Relaxed structures from a DFT study of gaseous WHCl; name: chlorohydridotungsten

They can include metastable forms and fragments. An ion may have rearranged or come apart. Learned potentials proposed many of the starting structures.

The neutral form of WHCl (1 Cl, 1 H and 1 W atoms, quintet), relaxed in ωB97X-D3(BJ):
3
pbc="F F F"
W -0.491 0.26 -0.376
H -0.828 -1.426 -0.264
Cl 1.319 1.167 0.641

The cation of WHCl (1 Cl, 1 H and 1 W atoms, charge +1, quartet), relaxed in ωB97X-D3(BJ):
3
pbc="F F F"
W 0.724 -0.065 -0.098
H 0.282 1.06 1.067
Cl -1.007 -0.995 -0.969

The anion of WHCl (1 Cl, 1 H and 1 W atoms, charge -1, sextet), relaxed in ωB97X-D3(BJ):
3
pbc="F F F"
W -0.142 -0.144 -0.065
H -1.357 -1.386 -0.627
Cl 1.498 1.531 0.692
